Relaxed surfaces of Cu2NiO3 (Pmmn)

Miller indices refer to the conventional cell with roughly a = 4.0 Å, b = 9.3 Å, c = 3.1 Å. A slab's termination, or an adsorbate's site, needn't be the most stable one. Unless it was free, the lattice is the bulk crystal's, which may come from another functional.

A (100) slab (16 Cu, 8 Ni and 24 O atoms), relaxed in r2SCAN:
48
Lattice="3.1429 0 0 0 9.3388 0 0 0 28.1074" pbc="T T F"
O 1.559 2.335 7.034
Cu 0.573 0.766 7.088
Cu 0.573 3.903 7.088
O 2.932 5.626 7.095
Ni 1.288 7.004 7.093
O 2.932 8.382 7.095
Ni 1.927 2.335 9.029
O 0.32 0.942 9.097
O 0.32 3.728 9.097
Cu 2.678 5.498 9.056
O 1.519 7.004 9.083
Cu 2.678 8.511 9.056
Cu 0.522 0.819 11.056
O 1.669 2.335 11.051
Cu 0.522 3.85 11.056
O 2.814 5.586 11.07
Ni 1.201 7.004 11.057
O 2.814 8.422 11.07
O 0.372 0.916 13.045
O 0.372 3.753 13.045
Ni 1.99 2.335 13.054
Cu 2.629 5.485 13.065
O 1.475 7.004 13.063
Cu 2.629 8.524 13.065
Cu 0.557 0.815 15.042
O 1.711 2.335 15.045
Cu 0.557 3.854 15.042
O 2.815 5.586 15.062
Ni 1.197 7.004 15.053
O 2.815 8.423 15.062
O 0.373 0.916 17.037
O 0.373 3.753 17.037
Ni 1.986 2.335 17.05
Cu 2.664 5.489 17.051
O 1.518 7.004 17.057
Cu 2.664 8.52 17.051
O 1.668 2.335 19.024
O 2.867 5.611 19.011
O 2.867 8.397 19.011
Cu 0.508 0.828 19.051
Cu 0.508 3.841 19.051
Ni 1.26 7.004 19.078
O 0.254 0.957 21.012
Ni 1.898 2.335 21.014
O 0.254 3.712 21.012
Cu 2.614 5.436 21.019
Cu 2.614 8.573 21.019
O 1.628 7.004 21.073

A (100) slab with H added as an adsorbate (32 Cu, 1 H, 16 Ni and 48 O atoms, net moment 1 μB), relaxed in r2SCAN with the first 48 atoms held:
97
Lattice="6.2857 0 0 0 9.3388 0 0 0 28.1074" pbc="T T F"
Cu 0.573 0.766 5.838
Cu 3.716 0.766 5.838
O 1.559 2.335 5.784
O 4.702 2.335 5.784
Cu 0.573 3.903 5.838
Cu 3.716 3.903 5.838
O 2.932 5.626 5.845
O 6.075 5.626 5.845
Ni 1.288 7.004 5.843
Ni 4.431 7.004 5.843
O 2.932 8.382 5.845
O 6.075 8.382 5.845
O 0.32 0.942 7.847
O 3.463 0.942 7.847
Ni 1.927 2.335 7.779
Ni 5.07 2.335 7.779
O 0.32 3.728 7.847
O 3.463 3.728 7.847
Cu 2.678 5.498 7.806
Cu 5.821 5.498 7.806
O 1.519 7.004 7.833
O 4.662 7.004 7.833
Cu 2.678 8.511 7.806
Cu 5.821 8.511 7.806
Cu 0.522 0.819 9.806
Cu 3.665 0.819 9.806
O 1.669 2.335 9.801
O 4.812 2.335 9.801
Cu 0.522 3.85 9.806
Cu 3.665 3.85 9.806
O 2.814 5.586 9.82
O 5.957 5.586 9.82
Ni 1.201 7.004 9.807
Ni 4.344 7.004 9.807
O 2.814 8.422 9.82
O 5.957 8.422 9.82
O 0.372 0.916 11.795
O 3.515 0.916 11.795
Ni 1.99 2.335 11.804
Ni 5.133 2.335 11.804
O 0.372 3.753 11.795
O 3.515 3.753 11.795
Cu 2.629 5.485 11.815
Cu 5.772 5.485 11.815
O 1.475 7.004 11.813
O 4.618 7.004 11.813
Cu 2.629 8.524 11.815
Cu 5.772 8.524 11.815
Cu 0.557 0.815 13.793
Cu 3.7 0.815 13.792
O 1.709 2.335 13.795
O 4.854 2.335 13.793
Cu 0.557 3.855 13.793
Cu 3.7 3.855 13.792
O 2.816 5.587 13.811
O 5.958 5.585 13.813
Ni 1.199 7.004 13.801
Ni 4.342 7.004 13.805
O 2.816 8.422 13.811
O 5.958 8.424 13.813
O 0.374 0.918 15.788
O 3.516 0.922 15.784
Ni 1.988 2.335 15.8
Ni 5.125 2.335 15.8
O 3.516 3.749 15.784
O 0.374 3.753 15.788
Cu 2.67 5.495 15.801
Cu 5.822 5.493 15.805
O 1.508 7.005 15.8
O 4.676 7.005 15.81
Cu 2.67 8.514 15.801
Cu 5.822 8.516 15.805
Cu 0.523 0.821 17.803
Cu 3.639 0.821 17.801
O 1.671 2.336 17.782
O 4.798 2.336 17.765
Cu 0.523 3.85 17.803
Cu 3.638 3.85 17.801
O 2.863 5.627 17.752
O 6.044 5.625 17.767
Ni 1.299 7.005 17.832
Ni 4.396 7.005 17.826
O 2.863 8.383 17.752
O 6.044 8.384 17.767
Cu 5.647 5.374 19.742
Cu 5.647 8.636 19.742
O 0.224 0.98 19.764
O 3.439 1.027 19.778
Ni 1.883 2.336 19.769
Ni 5.033 2.336 19.762
O 3.439 3.644 19.779
O 0.224 3.692 19.764
O 4.762 7.005 19.846
Cu 2.765 5.349 19.922
Cu 2.764 8.661 19.921
O 1.809 7.005 20.015
H 1.085 7.005 20.654

A (100) slab with H added as an adsorbate (32 Cu, 1 H, 16 Ni and 48 O atoms, net moment 1 μB), relaxed in r2SCAN with the first 48 atoms held:
97
Lattice="6.2857 0 0 0 9.3388 0 0 0 28.1074" pbc="T T F"
Cu 0.573 0.766 5.838
Cu 3.716 0.766 5.838
O 1.559 2.335 5.784
O 4.702 2.335 5.784
Cu 0.573 3.903 5.838
Cu 3.716 3.903 5.838
O 2.932 5.626 5.845
O 6.075 5.626 5.845
Ni 1.288 7.004 5.843
Ni 4.431 7.004 5.843
O 2.932 8.382 5.845
O 6.075 8.382 5.845
O 0.32 0.942 7.847
O 3.463 0.942 7.847
Ni 1.927 2.335 7.779
Ni 5.07 2.335 7.779
O 0.32 3.728 7.847
O 3.463 3.728 7.847
Cu 2.678 5.498 7.806
Cu 5.821 5.498 7.806
O 1.519 7.004 7.833
O 4.662 7.004 7.833
Cu 2.678 8.511 7.806
Cu 5.821 8.511 7.806
Cu 0.522 0.819 9.806
Cu 3.665 0.819 9.806
O 1.669 2.335 9.801
O 4.812 2.335 9.801
Cu 0.522 3.85 9.806
Cu 3.665 3.85 9.806
O 2.814 5.586 9.82
O 5.957 5.586 9.82
Ni 1.201 7.004 9.807
Ni 4.344 7.004 9.807
O 2.814 8.422 9.82
O 5.957 8.422 9.82
O 0.372 0.916 11.795
O 3.515 0.916 11.795
Ni 1.99 2.335 11.804
Ni 5.133 2.335 11.804
O 0.372 3.753 11.795
O 3.515 3.753 11.795
Cu 2.629 5.485 11.815
Cu 5.772 5.485 11.815
O 1.475 7.004 11.813
O 4.618 7.004 11.813
Cu 2.629 8.524 11.815
Cu 5.772 8.524 11.815
Cu 0.555 0.816 13.795
Cu 3.701 0.818 13.793
O 1.711 2.333 13.796
O 4.848 2.341 13.801
Cu 0.56 3.853 13.793
Cu 3.696 3.855 13.798
O 2.813 5.578 13.807
O 5.959 5.582 13.812
Ni 1.194 7.005 13.8
Ni 4.335 6.999 13.798
O 2.817 8.427 13.812
O 5.954 8.425 13.803
O 0.365 0.93 15.792
O 3.515 0.925 15.791
Ni 1.981 2.337 15.808
Ni 5.121 2.349 15.818
O 0.378 3.743 15.788
O 3.512 3.74 15.798
Cu 2.678 5.502 15.806
Cu 5.81 5.485 15.796
O 1.52 7.018 15.791
O 4.636 6.984 15.799
Cu 2.678 8.519 15.802
Cu 5.787 8.51 15.778
O 6.011 5.581 17.74
O 5.982 8.377 17.701
Cu 0.551 0.753 17.78
Cu 3.647 0.851 17.792
O 1.68 2.312 17.803
O 4.755 2.405 17.816
Cu 0.51 3.814 17.81
Cu 3.649 3.934 17.833
O 2.849 5.641 17.759
Ni 1.24 7.016 17.793
O 2.882 8.413 17.769
Ni 4.407 6.985 17.854
Ni 5.179 2.061 19.703
O 0.386 0.796 19.768
O 3.465 1.001 19.793
Ni 1.837 2.258 19.803
O 0.178 3.558 19.786
Cu 5.753 5.309 19.794
O 1.445 7.249 19.832
Cu 2.631 8.657 19.768
Cu 2.276 5.623 19.931
O 4.804 6.894 19.859
Cu 5.941 8.36 19.869
O 3.066 3.881 19.972
H 3.718 3.839 20.685

A (100) slab (32 Cu, 16 Ni and 48 O atoms), relaxed in r2SCAN with the first 48 atoms held:
96
Lattice="6.2857 0 0 0 9.3388 0 0 0 28.1074" pbc="T T F"
Cu 0.573 0.766 5.838
Cu 3.716 0.766 5.838
O 1.559 2.335 5.784
O 4.702 2.335 5.784
Cu 0.573 3.903 5.838
Cu 3.716 3.903 5.838
O 2.932 5.626 5.845
O 6.075 5.626 5.845
Ni 1.288 7.004 5.843
Ni 4.431 7.004 5.843
O 2.932 8.382 5.845
O 6.075 8.382 5.845
O 0.32 0.942 7.847
O 3.463 0.942 7.847
Ni 1.927 2.335 7.779
Ni 5.07 2.335 7.779
O 0.32 3.728 7.847
O 3.463 3.728 7.847
Cu 2.678 5.498 7.806
Cu 5.821 5.498 7.806
O 1.519 7.004 7.833
O 4.662 7.004 7.833
Cu 2.678 8.511 7.806
Cu 5.821 8.511 7.806
Cu 0.522 0.819 9.806
Cu 3.665 0.819 9.806
O 1.669 2.335 9.801
O 4.812 2.335 9.801
Cu 0.522 3.85 9.806
Cu 3.665 3.85 9.806
O 2.814 5.586 9.82
O 5.957 5.586 9.82
Ni 1.201 7.004 9.807
Ni 4.344 7.004 9.807
O 2.814 8.422 9.82
O 5.957 8.422 9.82
O 0.372 0.916 11.795
O 3.515 0.916 11.795
Ni 1.99 2.335 11.804
Ni 5.133 2.335 11.804
O 0.372 3.753 11.795
O 3.515 3.753 11.795
Cu 2.629 5.485 11.815
Cu 5.772 5.485 11.815
O 1.475 7.004 11.813
O 4.618 7.004 11.813
Cu 2.629 8.524 11.815
Cu 5.772 8.524 11.815
Cu 0.558 0.815 13.792
Cu 3.701 0.815 13.792
O 1.711 2.335 13.794
O 4.854 2.335 13.794
Cu 0.558 3.855 13.792
Cu 3.701 3.855 13.792
O 2.814 5.586 13.812
O 5.957 5.586 13.812
Ni 1.197 7.004 13.804
Ni 4.339 7.004 13.804
O 2.814 8.423 13.812
O 5.957 8.423 13.812
O 0.374 0.917 15.787
O 3.517 0.917 15.786
Ni 1.987 2.335 15.8
Ni 5.13 2.335 15.8
O 0.374 3.754 15.787
O 3.517 3.754 15.786
Cu 2.665 5.489 15.802
Cu 5.808 5.489 15.802
O 1.518 7.005 15.808
O 4.662 7.005 15.808
Cu 2.665 8.52 15.802
Cu 5.808 8.52 15.802
Cu 0.512 0.829 17.8
Cu 3.653 0.829 17.801
O 1.67 2.336 17.773
O 4.811 2.336 17.773
Cu 0.512 3.843 17.8
Cu 3.653 3.842 17.801
O 2.869 5.612 17.762
O 6.013 5.612 17.762
Ni 1.263 7.005 17.83
Ni 4.406 7.005 17.83
O 2.869 8.398 17.762
O 6.013 8.398 17.762
O 0.257 0.959 19.76
O 3.398 0.959 19.761
Ni 1.899 2.336 19.764
Ni 5.042 2.336 19.761
O 0.257 3.713 19.76
O 3.398 3.712 19.761
Cu 2.619 5.436 19.77
Cu 5.761 5.436 19.77
O 1.634 7.005 19.826
O 4.777 7.005 19.827
Cu 2.618 8.574 19.769
Cu 5.762 8.574 19.77
